Relaxed structures from a DFT study of the Σ33 (714)[11-2] symmetric tilt grain boundary in fcc Ir

They can include metastable forms and reference structures, such as a clean host or a free molecule. Learned potentials proposed many of the starting structures, and made any amorphous part.

One form of the boundary (Ir202), relaxed in r2SCAN:
202
Lattice="9.4182 0 0 4.7091 12.7524 0 0 0 24.6773" pbc="T T T"
Ir 13.418 11.033 0.029
Ir 8.714 11.033 0.055
Ir 4.784 6.386 0.291
Ir 9.483 6.384 0.308
Ir 0.85 1.73 0.583
Ir 5.559 1.73 0.557
Ir 6.353 9.871 0.776
Ir 11.061 9.861 0.768
Ir 2.421 5.221 1.032
Ir 7.136 5.217 1.028
Ir 3.207 0.599 1.295
Ir 7.926 0.597 1.263
Ir 4.015 8.712 1.435
Ir 8.724 8.707 1.469
Ir 4.781 4.056 1.748
Ir 9.477 4.05 1.776
Ir 5.568 12.174 1.965
Ir 10.287 12.181 1.954
Ir 11.068 7.548 2.193
Ir 6.357 7.558 2.191
Ir 2.426 2.9 2.482
Ir 7.139 2.891 2.478
Ir 7.938 11.022 2.636
Ir 12.642 11.015 2.623
Ir 4.012 6.384 2.836
Ir 8.715 6.37 2.857
Ir 4.8 1.743 3.171
Ir 9.506 1.734 3.194
Ir 5.577 9.868 3.385
Ir 10.291 9.864 3.385
Ir 6.323 5.209 3.614
Ir 11.017 5.205 3.638
Ir 2.424 0.629 3.933
Ir 7.154 0.612 3.899
Ir 3.252 8.718 4.022
Ir 7.952 8.724 4.036
Ir 3.996 4.106 4.297
Ir 8.679 4.067 4.415
Ir 4.76 12.157 4.522
Ir 9.541 12.167 4.554
Ir 5.525 7.501 4.824
Ir 10.234 7.499 4.823
Ir 1.523 2.925 5.141
Ir 6.277 2.912 5.135
Ir 7.192 11.025 5.199
Ir 11.895 11.044 5.205
Ir 3.182 6.402 5.293
Ir 7.886 6.388 5.303
Ir 9.525 9.84 6.091
Ir 4.811 9.889 6.073
Ir 3.575 0.5 6.47
Ir 1.047 0.588 6.523
Ir 6.36 0.584 6.476
Ir 8.52 2.394 6.477
Ir 3.839 2.891 6.479
Ir 5.428 5.261 6.495
Ir 10.132 5.277 6.522
Ir 7.132 8.708 6.495
Ir 11.858 8.715 6.493
Ir 3.009 6.422 7.69
Ir 7.712 6.42 7.688
Ir 6.884 11.012 7.748
Ir 1.469 2.913 7.815
Ir 6.223 2.871 7.83
Ir 11.675 10.993 7.753
Ir 5.385 7.558 8.126
Ir 10.093 7.57 8.123
Ir 4.593 12.103 8.43
Ir 9.399 12.107 8.398
Ir 8.578 4.061 8.538
Ir 3.873 4.098 8.655
Ir 2.309 0.601 8.991
Ir 7.792 8.71 8.963
Ir 12.509 8.698 8.978
Ir 7.012 0.572 9.061
Ir 6.187 5.189 9.331
Ir 10.88 5.192 9.306
Ir 10.115 9.842 9.615
Ir 5.394 9.851 9.602
Ir 4.64 1.724 9.782
Ir 9.349 1.718 9.755
Ir 3.878 6.363 10.117
Ir 8.584 6.35 10.095
Ir 7.795 11.017 10.293
Ir 12.492 11.004 10.328
Ir 2.28 2.896 10.46
Ir 6.989 2.885 10.458
Ir 6.204 7.541 10.778
Ir 10.918 7.528 10.78
Ir 5.428 12.166 10.991
Ir 10.146 12.171 11.006
Ir 4.644 4.023 11.216
Ir 9.337 4.022 11.185
Ir 3.864 8.696 11.539
Ir 8.57 8.692 11.507
Ir 3.057 0.596 11.663
Ir 7.78 0.594 11.689
Ir 2.281 5.191 11.934
Ir 6.996 5.187 11.936
Ir 10.918 9.845 12.206
Ir 6.216 9.856 12.191
Ir 0.709 1.719 12.368
Ir 5.413 1.72 12.394
Ir 4.644 6.368 12.646
Ir 9.344 6.367 12.63
Ir 8.569 11.022 12.895
Ir 13.277 11.023 12.922
Ir 3.066 2.891 13.107
Ir 7.774 2.881 13.114
Ir 6.991 7.536 13.366
Ir 11.706 7.532 13.371
Ir 6.201 12.156 13.601
Ir 10.92 12.154 13.634
Ir 5.403 4.045 13.807
Ir 10.113 4.04 13.773
Ir 4.65 8.702 14.115
Ir 9.347 8.696 14.086
Ir 3.84 0.571 14.292
Ir 8.559 0.579 14.303
Ir 3.06 5.205 14.532
Ir 7.77 5.194 14.529
Ir 6.988 9.861 14.817
Ir 11.701 9.852 14.82
Ir 1.485 1.738 14.961
Ir 6.19 1.73 14.975
Ir 5.412 6.382 15.196
Ir 10.116 6.368 15.175
Ir 4.621 11.018 15.533
Ir 9.328 11.009 15.51
Ir 3.836 2.888 15.724
Ir 8.551 2.884 15.724
Ir 3.11 7.548 15.976
Ir 7.805 7.543 15.953
Ir 6.973 12.141 16.238
Ir 11.703 12.123 16.271
Ir 6.176 4.028 16.374
Ir 10.875 4.034 16.361
Ir 10.131 8.646 16.635
Ir 5.448 8.686 16.753
Ir 4.586 0.585 16.892
Ir 9.367 0.595 16.861
Ir 3.893 5.254 17.162
Ir 8.602 5.252 17.163
Ir 2.232 1.709 17.544
Ir 6.936 1.727 17.538
Ir 7.85 9.84 17.473
Ir 12.604 9.827 17.48
Ir 10.946 6.35 17.631
Ir 6.241 6.364 17.642
Ir 4.602 2.913 18.429
Ir 9.317 2.863 18.411
Ir 2.269 4.038 18.832
Ir 6.995 4.044 18.833
Ir 8.699 7.491 18.834
Ir 10.289 9.862 18.817
Ir 5.608 10.359 18.816
Ir 7.768 12.168 18.815
Ir 10.552 12.252 18.809
Ir 3.995 7.475 18.861
Ir 13.081 12.164 18.862
Ir 6.415 6.333 20.027
Ir 11.118 6.331 20.029
Ir 7.243 1.74 20.087
Ir 2.453 1.759 20.092
Ir 12.659 9.839 20.153
Ir 7.904 9.881 20.169
Ir 4.034 5.183 20.461
Ir 8.743 5.195 20.464
Ir 4.729 0.645 20.737
Ir 9.534 0.649 20.768
Ir 5.55 8.692 20.876
Ir 10.255 8.655 20.994
Ir 6.335 4.042 21.302
Ir 1.618 4.054 21.316
Ir 11.818 12.151 21.329
Ir 7.115 12.18 21.399
Ir 3.247 7.56 21.645
Ir 7.94 7.563 21.669
Ir 8.733 2.901 21.94
Ir 4.012 2.91 21.953
Ir 4.778 11.035 22.094
Ir 9.487 11.029 22.12
Ir 5.543 6.402 22.434
Ir 10.249 6.39 22.456
Ir 6.333 1.735 22.632
Ir 1.635 1.749 22.667
Ir 7.138 9.867 22.797
Ir 11.847 9.857 22.799
Ir 3.209 5.225 23.119
Ir 7.924 5.212 23.116
Ir 3.981 0.581 23.345
Ir 8.699 0.586 23.329
Ir 4.79 8.73 23.523
Ir 9.484 8.73 23.554
Ir 5.558 4.06 23.846
Ir 10.264 4.056 23.878
Ir 6.347 12.159 24.027
Ir 11.07 12.156 24.001
Ir 7.131 7.565 24.274
Ir 11.846 7.561 24.273
Ir 3.209 2.907 24.544
Ir 7.912 2.896 24.53

One form of the boundary (Ir98), relaxed in r2SCAN:
98
Lattice="4.7091 0 0 0 12.7524 0 0 0 24.0041" pbc="T T T"
Ir 2.152 2.347 0.052
Ir 2.921 10.454 0.419
Ir 3.702 5.816 0.597
Ir 4.501 1.171 0.809
Ir 0.592 9.324 1.105
Ir 1.376 4.675 1.256
Ir 2.151 0.01 1.523
Ir 2.928 8.146 1.825
Ir 3.715 3.49 1.99
Ir 4.502 11.618 2.284
Ir 0.583 6.987 2.458
Ir 1.394 2.319 2.61
Ir 2.151 10.469 3.037
Ir 2.92 5.841 3.211
Ir 3.707 1.159 3.409
Ir 4.51 9.327 3.722
Ir 0.587 4.663 3.811
Ir 1.364 0.027 4.195
Ir 2.118 8.153 4.442
Ir 2.872 3.442 4.589
Ir 3.723 11.646 4.938
Ir 4.528 6.986 5.006
Ir 0.563 2.346 5.079
Ir 1.367 10.492 5.665
Ir 2.121 5.84 5.885
Ir 2.657 1.16 6.331
Ir 4.437 4.659 6.259
Ir 3.672 9.272 6.267
Ir 0.164 2.333 7.435
Ir 4.082 6.949 7.511
Ir 3.277 11.554 7.541
Ir 2.566 3.491 7.848
Ir 1.767 8.104 8.005
Ir 1.003 12.71 8.293
Ir 0.233 4.623 8.731
Ir 4.157 9.263 8.805
Ir 3.324 1.08 9.011
Ir 2.526 5.786 9.292
Ir 1.763 10.396 9.452
Ir 1.028 2.283 9.845
Ir 0.224 6.942 10.011
Ir 4.138 11.575 10.172
Ir 3.339 3.455 10.499
Ir 2.565 8.105 10.661
Ir 1.788 12.713 10.933
Ir 1.004 4.596 11.256
Ir 0.213 9.265 11.402
Ir 4.138 1.129 11.643
Ir 3.348 5.77 11.883
Ir 2.557 10.406 12.054
Ir 1.789 2.298 12.421
Ir 1.007 6.937 12.599
Ir 0.208 11.582 12.811
Ir 4.117 3.429 13.107
Ir 3.333 8.078 13.258
Ir 2.558 12.743 13.526
Ir 1.781 4.607 13.827
Ir 0.995 9.262 13.992
Ir 0.207 1.135 14.286
Ir 4.127 5.766 14.46
Ir 3.315 10.433 14.612
Ir 2.558 2.283 15.039
Ir 1.789 6.912 15.213
Ir 1.002 11.593 15.411
Ir 0.199 3.426 15.724
Ir 4.122 8.089 15.813
Ir 3.345 12.725 16.197
Ir 2.591 4.599 16.444
Ir 1.837 9.311 16.591
Ir 0.986 1.106 16.94
Ir 0.181 5.766 17.008
Ir 4.146 10.407 17.081
Ir 3.342 2.26 17.667
Ir 2.588 6.912 17.887
Ir 1.037 3.48 18.269
Ir 0.272 8.093 18.261
Ir 2.052 11.592 18.333
Ir 4.545 10.419 19.437
Ir 1.432 1.198 19.543
Ir 0.628 5.804 19.513
Ir 2.144 9.261 19.85
Ir 2.942 4.649 20.007
Ir 3.707 0.042 20.295
Ir 4.476 8.13 20.733
Ir 0.552 3.489 20.807
Ir 1.385 11.673 21.013
Ir 2.183 6.966 21.294
Ir 2.946 2.357 21.454
Ir 3.682 10.47 21.847
Ir 4.485 5.81 22.013
Ir 0.572 1.177 22.174
Ir 1.37 9.297 22.501
Ir 2.145 4.647 22.663
Ir 2.922 0.039 22.935
Ir 3.706 8.156 23.258
Ir 4.496 3.487 23.404
Ir 0.571 11.623 23.646
Ir 1.361 6.982 23.885

One form of the boundary (Ir194), relaxed in r2SCAN:
194
Lattice="9.4182 0 0 4.7091 12.7524 0 0 0 23.6947" pbc="T T T"
Ir 5.784 5.779 0.165
Ir 10.481 5.772 0.172
Ir 6.552 1.15 0.391
Ir 1.864 1.154 0.408
Ir 7.357 9.27 0.603
Ir 12.071 9.289 0.593
Ir 3.453 4.619 0.787
Ir 8.138 4.606 0.851
Ir 8.933 12.745 1.083
Ir 13.622 12.732 1.089
Ir 5.001 8.112 1.334
Ir 9.701 8.111 1.354
Ir 5.799 3.481 1.614
Ir 10.469 3.469 1.586
Ir 6.562 11.568 1.813
Ir 11.282 11.61 1.834
Ir 7.367 6.937 2.001
Ir 2.675 6.965 1.975
Ir 3.507 2.319 2.178
Ir 8.117 2.29 2.262
Ir 4.201 10.42 2.507
Ir 8.897 10.428 2.535
Ir 4.979 5.788 2.779
Ir 9.681 5.782 2.765
Ir 0.995 1.097 2.991
Ir 5.812 1.171 3.104
Ir 6.59 9.26 3.181
Ir 11.294 9.299 3.17
Ir 2.69 4.653 3.311
Ir 7.35 4.653 3.452
Ir 8.104 12.732 3.659
Ir 12.858 12.703 3.716
Ir 4.194 8.132 3.986
Ir 8.912 8.135 3.991
Ir 9.599 3.423 4.247
Ir 5.036 3.518 4.328
Ir 5.742 11.543 4.414
Ir 10.374 11.579 4.408
Ir 2.578 2.371 4.511
Ir 6.528 6.977 4.478
Ir 11.253 6.993 4.457
Ir 4.692 1.113 5.639
Ir 8.888 5.827 5.593
Ir 0.531 1.081 5.718
Ir 7.35 3.486 5.721
Ir 1.944 4.707 5.717
Ir 5.969 9.283 5.694
Ir 10.695 9.273 5.692
Ir 7.207 1.061 5.756
Ir 4.404 5.919 5.87
Ir 13.071 10.418 6.237
Ir 8.364 10.453 6.22
Ir 2.723 2.38 6.897
Ir 6.76 6.961 6.926
Ir 11.53 6.983 6.945
Ir 6.024 11.597 7.003
Ir 10.726 11.625 7.011
Ir 5.141 3.489 7.143
Ir 9.669 3.388 7.159
Ir 9.116 8.057 7.409
Ir 4.411 8.121 7.475
Ir 3.608 0.009 7.744
Ir 13.069 12.746 7.738
Ir 7.541 4.668 7.99
Ir 2.9 4.691 8.076
Ir 6.805 9.277 8.207
Ir 11.501 9.323 8.205
Ir 6.007 1.203 8.369
Ir 1.2 1.129 8.471
Ir 5.19 5.816 8.655
Ir 9.903 5.796 8.666
Ir 4.436 10.45 8.907
Ir 9.129 10.448 8.858
Ir 3.719 2.323 9.237
Ir 8.329 2.304 9.189
Ir 7.574 6.95 9.427
Ir 2.862 6.988 9.461
Ir 6.771 11.587 9.622
Ir 11.49 11.611 9.629
Ir 6.003 3.481 9.822
Ir 10.68 3.48 9.815
Ir 5.219 8.127 10.1
Ir 9.912 8.123 10.055
Ir 9.128 12.743 10.334
Ir 13.826 12.743 10.358
Ir 3.655 4.66 10.617
Ir 8.353 4.65 10.573
Ir 7.575 9.291 10.806
Ir 12.285 9.304 10.811
Ir 2.07 1.163 11.036
Ir 6.753 1.154 11.046
Ir 5.983 5.792 11.273
Ir 10.688 5.786 11.269
Ir 5.198 10.442 11.52
Ir 9.904 10.431 11.459
Ir 9.134 2.328 11.745
Ir 4.425 2.33 11.794
Ir 3.646 6.98 12.019
Ir 8.343 6.974 12.012
Ir 7.575 11.603 12.238
Ir 12.264 11.599 12.255
Ir 2.056 3.463 12.441
Ir 6.77 3.482 12.451
Ir 10.674 8.133 12.634
Ir 5.989 8.146 12.698
Ir 0.505 0.02 12.936
Ir 5.194 0.007 12.931
Ir 4.426 4.642 13.201
Ir 9.126 4.64 13.181
Ir 3.658 9.284 13.434
Ir 8.329 9.272 13.462
Ir 2.845 1.142 13.681
Ir 7.565 1.185 13.66
Ir 6.76 5.816 13.848
Ir 11.453 5.787 13.822
Ir 10.62 10.433 14.025
Ir 6.011 10.462 14.109
Ir 5.231 2.324 14.382
Ir 9.927 2.332 14.354
Ir 4.446 6.97 14.613
Ir 9.148 6.964 14.626
Ir 13.133 11.655 14.838
Ir 2.834 3.453 15.017
Ir 7.537 3.492 15.028
Ir 8.315 11.581 14.952
Ir 11.437 8.1 15.158
Ir 6.777 8.1 15.299
Ir 6.024 0.02 15.506
Ir 1.269 0.05 15.564
Ir 5.215 4.617 15.838
Ir 9.933 4.62 15.833
Ir 4.528 9.329 16.094
Ir 9.091 9.235 16.176
Ir 3.753 1.173 16.255
Ir 8.385 1.209 16.261
Ir 2.874 5.759 16.304
Ir 7.599 5.775 16.326
Ir 11.55 10.381 16.358
Ir 5.24 6.926 17.44
Ir 3.432 3.479 17.54
Ir 8.159 3.47 17.541
Ir 9.435 11.639 17.486
Ir 12.183 8.046 17.565
Ir 6.777 9.267 17.569
Ir 6.92 11.691 17.604
Ir 13.596 11.672 17.565
Ir 9.723 6.833 17.717
Ir 1.056 2.334 18.084
Ir 5.763 2.3 18.067
Ir 11.405 10.373 18.744
Ir 2.597 5.77 18.792
Ir 7.368 5.791 18.773
Ir 3.402 1.127 18.859
Ir 8.103 1.155 18.851
Ir 8.986 9.264 18.99
Ir 4.458 9.365 19.007
Ir 9.716 4.631 19.322
Ir 5.011 4.696 19.256
Ir 1.059 0.006 19.586
Ir 10.52 12.743 19.591
Ir 6.586 8.085 19.837
Ir 11.227 8.061 19.923
Ir 2.627 3.429 20.053
Ir 7.323 3.475 20.054
Ir 8.12 11.55 20.217
Ir 12.927 11.623 20.318
Ir 8.938 6.937 20.502
Ir 4.225 6.956 20.513
Ir 4.998 2.305 20.705
Ir 9.691 2.303 20.754
Ir 5.798 10.449 21.036
Ir 10.408 10.429 21.084
Ir 6.554 5.803 21.274
Ir 11.265 5.765 21.308
Ir 2.637 1.141 21.476
Ir 7.356 1.166 21.469
Ir 3.447 9.272 21.663
Ir 8.124 9.271 21.669
Ir 4.215 4.629 21.903
Ir 8.909 4.625 21.947
Ir 0.302 0.01 22.205
Ir 4.999 0.009 22.181
Ir 5.774 8.102 22.42
Ir 10.473 8.092 22.465
Ir 1.842 3.449 22.658
Ir 6.552 3.461 22.654
Ir 7.374 11.599 22.894
Ir 12.057 11.59 22.883
Ir 3.44 6.966 23.116
Ir 8.144 6.96 23.12
Ir 4.224 2.322 23.307
Ir 8.93 2.31 23.367
Ir 4.994 10.425 23.592
Ir 9.703 10.422 23.641

One form of the boundary (Ir100), relaxed in r2SCAN:
100
Lattice="4.7091 0 0 0 12.7524 0 0 0 24.4576" pbc="T T T"
Ir 3.799 4.667 0.117
Ir 4.569 0.014 0.39
Ir 0.64 8.126 0.651
Ir 1.445 3.502 0.834
Ir 2.221 11.592 1.088
Ir 3.008 7.001 1.34
Ir 3.81 2.348 1.476
Ir 4.568 10.418 1.833
Ir 0.666 5.83 2.058
Ir 1.432 1.18 2.24
Ir 2.215 9.288 2.561
Ir 3.029 4.673 2.71
Ir 3.818 12.742 2.911
Ir 4.566 8.123 3.297
Ir 0.622 3.504 3.423
Ir 1.403 11.574 3.706
Ir 3.033 2.349 4.008
Ir 2.259 6.976 3.981
Ir 3.821 10.455 4.471
Ir 4.573 5.768 4.688
Ir 0.627 1.225 4.903
Ir 2.168 4.65 5.238
Ir 1.405 9.272 5.183
Ir 2.937 0.071 5.287
Ir 3.747 8.446 6.2
Ir 0.737 11.624 6.439
Ir 2.458 2.352 6.478
Ir 1.485 6.967 6.512
Ir 0.135 3.513 6.827
Ir 3.268 12.728 7.641
Ir 2.524 4.674 7.748
Ir 1.691 9.255 7.81
Ir 0.871 1.098 8.119
Ir 0.113 5.783 8.371
Ir 4.05 10.317 8.412
Ir 3.307 2.325 8.908
Ir 2.493 6.968 9.027
Ir 1.66 11.532 9.269
Ir 0.924 3.478 9.542
Ir 0.138 8.098 9.726
Ir 4.081 12.726 10.078
Ir 3.281 4.63 10.298
Ir 2.489 9.252 10.442
Ir 1.709 1.148 10.717
Ir 0.922 5.786 10.957
Ir 0.119 10.402 11.129
Ir 4.079 2.301 11.472
Ir 3.282 6.951 11.665
Ir 2.488 11.568 11.877
Ir 1.708 3.466 12.153
Ir 0.91 8.085 12.346
Ir 0.14 12.738 12.619
Ir 4.069 4.627 12.88
Ir 3.264 9.251 13.063
Ir 2.488 1.16 13.317
Ir 1.701 5.752 13.569
Ir 0.899 10.404 13.704
Ir 0.141 2.335 14.062
Ir 4.043 6.922 14.287
Ir 3.277 11.572 14.468
Ir 2.494 3.464 14.79
Ir 1.681 8.079 14.939
Ir 0.891 0.01 15.14
Ir 0.144 4.629 15.526
Ir 4.087 9.248 15.652
Ir 3.306 1.178 15.935
Ir 2.45 5.776 16.21
Ir 1.676 10.403 16.237
Ir 0.889 2.298 16.699
Ir 0.136 6.985 16.917
Ir 4.082 11.528 17.132
Ir 3.304 3.48 17.412
Ir 2.541 8.102 17.466
Ir 1.772 12.681 17.516
Ir 0.962 4.306 18.429
Ir 3.972 1.129 18.668
Ir 3.224 5.785 18.741
Ir 2.251 10.4 18.707
Ir 4.574 9.239 19.056
Ir 1.441 0.024 19.87
Ir 3.018 3.498 20.039
Ir 2.185 8.079 19.977
Ir 3.838 11.655 20.348
Ir 0.66 2.435 20.641
Ir 4.596 6.969 20.6
Ir 1.402 10.427 21.136
Ir 2.216 5.785 21.256
Ir 3.049 1.221 21.498
Ir 3.785 9.274 21.771
Ir 4.572 4.654 21.955
Ir 0.628 0.026 22.306
Ir 1.428 8.123 22.527
Ir 2.22 3.501 22.671
Ir 3 11.604 22.945
Ir 3.787 6.966 23.186
Ir 4.59 2.35 23.358
Ir 0.63 10.451 23.701
Ir 1.427 5.801 23.893
Ir 2.221 1.185 24.105
Ir 3.001 9.286 24.382

One form of the boundary (Ir100), relaxed in r2SCAN:
100
Lattice="4.7091 0 0 0 12.7524 0 0 0 24.4705" pbc="T T T"
Ir 0.303 5.325 0.158
Ir 1.091 0.702 0.394
Ir 1.883 8.801 0.546
Ir 2.639 4.155 0.888
Ir 3.44 12.275 1.105
Ir 4.224 7.639 1.302
Ir 0.29 3.004 1.594
Ir 1.108 11.129 1.764
Ir 1.895 6.48 1.977
Ir 2.651 1.857 2.32
Ir 3.457 9.982 2.49
Ir 4.237 5.308 2.77
Ir 0.304 0.703 2.99
Ir 1.111 8.798 3.11
Ir 1.844 4.145 3.52
Ir 2.651 12.287 3.726
Ir 3.438 7.622 3.877
Ir 4.192 3.033 4.263
Ir 0.34 11.121 4.36
Ir 1.136 6.512 4.456
Ir 1.87 1.845 4.933
Ir 2.647 9.938 5.099
Ir 4.212 0.631 5.568
Ir 0.297 8.78 5.592
Ir 2.961 5.105 5.708
Ir 1.826 12.377 6.449
Ir 0.274 6.388 6.748
Ir 2.644 7.684 6.698
Ir 3.572 2.805 6.879
Ir 4.236 11.02 6.872
Ir 1.254 3.983 7.583
Ir 0.473 8.651 8.07
Ir 4.436 0.471 8.154
Ir 3.577 5.03 8.344
Ir 2.802 9.735 8.633
Ir 2.057 1.549 8.717
Ir 1.306 6.284 9.075
Ir 0.484 10.931 9.337
Ir 4.405 2.778 9.469
Ir 3.612 7.44 9.817
Ir 2.827 12.072 10.017
Ir 2.036 3.926 10.211
Ir 1.288 8.586 10.562
Ir 0.487 0.496 10.721
Ir 4.413 5.111 10.933
Ir 3.635 9.758 11.217
Ir 2.836 1.624 11.394
Ir 2.047 6.251 11.64
Ir 1.282 10.921 11.94
Ir 0.478 2.781 12.13
Ir 4.406 7.427 12.393
Ir 3.618 12.05 12.63
Ir 2.827 3.952 12.782
Ir 2.071 8.597 13.123
Ir 1.269 0.477 13.34
Ir 0.485 5.113 13.538
Ir 4.42 9.748 13.829
Ir 3.602 1.624 13.999
Ir 2.814 6.273 14.212
Ir 2.058 10.895 14.555
Ir 1.252 2.771 14.725
Ir 0.472 7.444 15.005
Ir 4.406 12.05 15.225
Ir 3.599 3.955 15.345
Ir 2.865 8.607 15.756
Ir 2.058 0.465 15.961
Ir 1.271 5.13 16.112
Ir 0.517 9.72 16.498
Ir 4.369 1.631 16.595
Ir 3.573 6.24 16.691
Ir 2.839 10.908 17.169
Ir 2.062 2.814 17.335
Ir 4.412 3.972 17.827
Ir 0.497 12.121 17.803
Ir 1.748 7.647 17.944
Ir 2.883 0.375 18.684
Ir 2.065 5.068 18.933
Ir 4.435 6.365 18.984
Ir 0.473 1.733 19.107
Ir 1.137 9.947 19.114
Ir 3.455 8.769 19.819
Ir 4.236 4.102 20.305
Ir 0.273 12.281 20.389
Ir 1.132 7.722 20.58
Ir 1.907 3.017 20.868
Ir 2.652 11.204 20.953
Ir 3.403 6.469 21.31
Ir 4.225 1.821 21.573
Ir 0.304 9.974 21.704
Ir 1.097 5.313 22.052
Ir 1.882 0.681 22.253
Ir 2.673 8.827 22.446
Ir 3.421 4.166 22.797
Ir 4.222 12.256 22.956
Ir 0.296 7.641 23.168
Ir 1.074 2.994 23.452
Ir 1.873 11.128 23.63
Ir 2.662 6.502 23.875
Ir 3.427 1.832 24.175
Ir 4.231 9.971 24.365

The cleaved cell (Ir98), relaxed in r2SCAN:
98
Lattice="4.7091 0 0 0 12.7524 0 0 0 37.0041" pbc="T T F"
Ir 2.559 1.177 6.724
Ir 0.2 2.261 7.3
Ir 4.097 6.989 7.619
Ir 3.333 11.639 7.802
Ir 2.534 3.443 7.972
Ir 1.754 8.05 8.2
Ir 0.985 12.671 8.319
Ir 0.201 4.62 8.588
Ir 4.12 9.297 8.763
Ir 3.388 1.144 9.143
Ir 2.534 5.733 9.231
Ir 1.761 10.396 9.477
Ir 1.026 2.312 9.85
Ir 0.226 6.907 10.042
Ir 4.181 11.565 10.281
Ir 3.372 3.452 10.53
Ir 2.585 8.094 10.728
Ir 1.811 12.72 10.985
Ir 1.015 4.601 11.247
Ir 0.215 9.246 11.426
Ir 4.165 1.138 11.685
Ir 3.356 5.765 11.895
Ir 2.554 10.405 12.098
Ir 1.793 2.302 12.419
Ir 1.012 6.925 12.599
Ir 0.217 11.588 12.85
Ir 4.126 3.429 13.133
Ir 3.333 8.077 13.296
Ir 2.565 12.741 13.574
Ir 1.774 4.604 13.832
Ir 0.992 9.258 14.007
Ir 0.221 1.139 14.327
Ir 4.133 5.765 14.479
Ir 3.322 10.429 14.647
Ir 2.563 2.286 15.056
Ir 1.797 6.91 15.238
Ir 1.014 11.595 15.462
Ir 0.206 3.424 15.75
Ir 4.127 8.086 15.844
Ir 3.356 12.731 16.226
Ir 2.595 4.604 16.456
Ir 1.837 9.302 16.615
Ir 0.999 1.111 16.978
Ir 0.186 5.766 17.028
Ir 4.147 10.403 17.108
Ir 3.356 2.272 17.7
Ir 2.599 6.899 17.928
Ir 1.049 3.483 18.297
Ir 0.28 8.09 18.289
Ir 2.063 11.603 18.359
Ir 0.624 5.802 19.535
Ir 4.549 10.422 19.46
Ir 1.433 1.209 19.58
Ir 2.149 9.269 19.864
Ir 2.938 4.651 20.035
Ir 3.707 0.049 20.33
Ir 0.547 3.495 20.842
Ir 4.466 8.134 20.755
Ir 1.384 11.68 21.042
Ir 2.172 6.971 21.322
Ir 2.942 2.368 21.491
Ir 3.684 10.481 21.868
Ir 4.478 5.811 22.035
Ir 0.571 1.187 22.209
Ir 1.369 9.301 22.504
Ir 2.132 4.651 22.696
Ir 2.918 0.057 22.958
Ir 3.695 8.155 23.268
Ir 4.49 3.497 23.449
Ir 0.572 11.631 23.677
Ir 1.341 6.984 23.922
Ir 2.135 2.351 24.132
Ir 2.92 10.465 24.436
Ir 3.692 5.813 24.622
Ir 4.49 1.191 24.856
Ir 0.588 9.321 25.115
Ir 1.368 4.674 25.322
Ir 2.146 0.043 25.55
Ir 2.927 8.137 25.835
Ir 3.718 3.497 26.045
Ir 4.51 11.642 26.275
Ir 0.58 6.99 26.504
Ir 1.391 2.329 26.704
Ir 2.151 10.476 26.979
Ir 2.944 5.847 27.196
Ir 3.7 1.167 27.53
Ir 4.506 9.294 27.685
Ir 0.588 4.683 27.867
Ir 1.331 0.058 28.209
Ir 2.104 8.123 28.478
Ir 2.893 3.433 28.698
Ir 3.697 11.61 28.835
Ir 0.551 2.431 29.195
Ir 4.477 7.031 29.152
Ir 1.346 10.47 29.501
Ir 2.102 5.767 29.734
Ir 3.688 9.365 30.112
Ir 4.442 4.707 30.28

The cleaved cell (Ir98), relaxed in r2SCAN:
98
Lattice="4.7091 0 0 0 12.7524 0 0 0 37.0041" pbc="T T F"
Ir 4.13 4.648 6.577
Ir 2.552 1.154 7.054
Ir 1.776 5.748 7.19
Ir 0.205 2.289 7.608
Ir 4.13 6.917 7.848
Ir 3.329 11.642 8.148
Ir 2.54 3.449 8.232
Ir 1.755 8.038 8.52
Ir 0.985 12.682 8.683
Ir 0.235 4.597 9.013
Ir 4.12 9.257 9.122
Ir 3.39 1.145 9.479
Ir 2.585 5.761 9.72
Ir 1.774 10.367 9.805
Ir 1.025 2.3 10.198
Ir 0.216 6.924 10.41
Ir 4.18 11.551 10.633
Ir 3.369 3.441 10.88
Ir 2.578 8.098 11.074
Ir 1.805 12.727 11.332
Ir 1.021 4.592 11.594
Ir 0.22 9.251 11.776
Ir 4.15 1.129 12.044
Ir 3.357 5.766 12.27
Ir 2.555 10.395 12.445
Ir 1.786 2.294 12.792
Ir 1.009 6.922 12.974
Ir 0.22 11.582 13.202
Ir 4.127 3.432 13.487
Ir 3.34 8.069 13.664
Ir 2.567 12.739 13.924
Ir 1.78 4.599 14.209
Ir 0.993 9.256 14.366
Ir 0.223 1.137 14.685
Ir 4.139 5.758 14.858
Ir 3.322 10.424 15
Ir 2.565 2.284 15.419
Ir 1.798 6.909 15.592
Ir 1.019 11.592 15.811
Ir 0.205 3.423 16.114
Ir 4.13 8.085 16.208
Ir 3.361 12.727 16.586
Ir 2.602 4.604 16.827
Ir 1.843 9.309 16.974
Ir 1.003 1.108 17.336
Ir 0.193 5.76 17.402
Ir 4.151 10.403 17.464
Ir 3.362 2.258 18.059
Ir 2.604 6.904 18.295
Ir 0.286 8.092 18.648
Ir 1.051 3.485 18.664
Ir 2.079 11.608 18.731
Ir 4.564 10.427 19.816
Ir 1.442 1.213 19.942
Ir 0.631 5.809 19.907
Ir 2.164 9.263 20.215
Ir 2.94 4.664 20.418
Ir 3.716 0.056 20.682
Ir 4.477 8.138 21.119
Ir 0.561 3.5 21.207
Ir 1.391 11.684 21.405
Ir 2.182 6.977 21.681
Ir 2.959 2.375 21.854
Ir 3.698 10.487 22.222
Ir 4.483 5.815 22.41
Ir 0.584 1.196 22.571
Ir 1.381 9.307 22.859
Ir 2.138 4.658 23.085
Ir 2.93 0.063 23.311
Ir 3.703 8.164 23.635
Ir 4.497 3.493 23.806
Ir 0.584 11.639 24.034
Ir 1.355 6.996 24.289
Ir 2.16 2.359 24.522
Ir 2.935 10.476 24.783
Ir 3.703 5.826 24.992
Ir 4.519 1.2 25.22
Ir 0.602 9.323 25.468
Ir 1.365 4.68 25.682
Ir 2.171 0.034 25.899
Ir 2.94 8.136 26.207
Ir 3.738 3.526 26.388
Ir 4.526 11.639 26.63
Ir 0.608 6.987 26.855
Ir 1.384 2.346 27.074
Ir 2.169 10.499 27.327
Ir 2.909 5.824 27.647
Ir 3.697 1.163 27.888
Ir 4.536 9.326 28.014
Ir 0.553 4.718 28.343
Ir 1.354 0.058 28.561
Ir 2.907 3.476 28.924
Ir 2.121 8.087 28.856
Ir 3.694 11.636 29.185
Ir 4.476 7.061 29.338
Ir 0.554 2.421 29.509
Ir 1.346 10.445 29.863
Ir 3.692 9.367 30.427
